Relaxed surfaces of ReTc3O (P-3m1)

Miller indices refer to the conventional cell with roughly a = 2.8 Å, c = 20.5 Å. A slab's termination, or an adsorbate's site, needn't be the most stable one. Unless it was free, the lattice is the bulk crystal's, which may come from another functional.

A (0001) slab (2 O, 2 Re and 6 Tc atoms), relaxed in RPBE:
10
Lattice="2.755 0 0 -1.3775 2.3859 0 0 0 32.4387" pbc="T T F"
O 1.378 0.795 7.182
Tc 0 1.591 8.407
Tc 1.378 0.795 10.603
Tc 0 1.591 12.844
Re 1.378 0.795 15.073
Re 0 1.591 17.366
Tc 1.378 0.795 19.595
Tc 0 1.591 21.836
Tc 1.378 0.795 24.032
O 0 1.591 25.257

A (0001) slab with H added as an adsorbate (1 H, 8 O, 8 Re and 24 Tc atoms), relaxed in RPBE with the first 28 atoms held:
41
Lattice="5.51 0 0 -2.755 4.7718 0 0 0 32.4387" pbc="T T F"
O 1.378 0.795 5.932
O 4.133 0.795 5.932
O 0 3.181 5.932
O 2.755 3.181 5.932
Tc 0 1.591 7.157
Tc 2.755 1.591 7.157
Tc -1.378 3.977 7.157
Tc 1.378 3.977 7.157
Tc 1.378 0.795 9.353
Tc 4.133 0.795 9.353
Tc 0 3.181 9.353
Tc 2.755 3.181 9.353
Tc 0 1.591 11.594
Tc 2.755 1.591 11.594
Tc -1.378 3.977 11.594
Tc 1.378 3.977 11.594
Re 1.378 0.795 13.823
Re 4.133 0.795 13.823
Re 0 3.181 13.823
Re 2.755 3.181 13.823
Re 0 1.591 16.116
Re 2.755 1.591 16.116
Re -1.378 3.977 16.116
Re 1.378 3.977 16.116
Tc 1.378 0.795 18.345
Tc 4.133 0.795 18.345
Tc 0 3.181 18.345
Tc 2.755 3.181 18.345
Tc 0.008 1.595 20.619
Tc 2.747 1.595 20.619
Tc -1.378 3.977 20.62
Tc 1.378 3.967 20.619
Tc 1.378 0.813 22.792
Tc 4.133 0.795 22.787
Tc 0.016 3.172 22.792
Tc 2.739 3.172 22.792
O 0.007 1.595 24.023
O 2.748 1.595 24.023
O 1.378 3.968 24.023
O -1.378 3.977 24.134
H -1.378 3.977 25.107
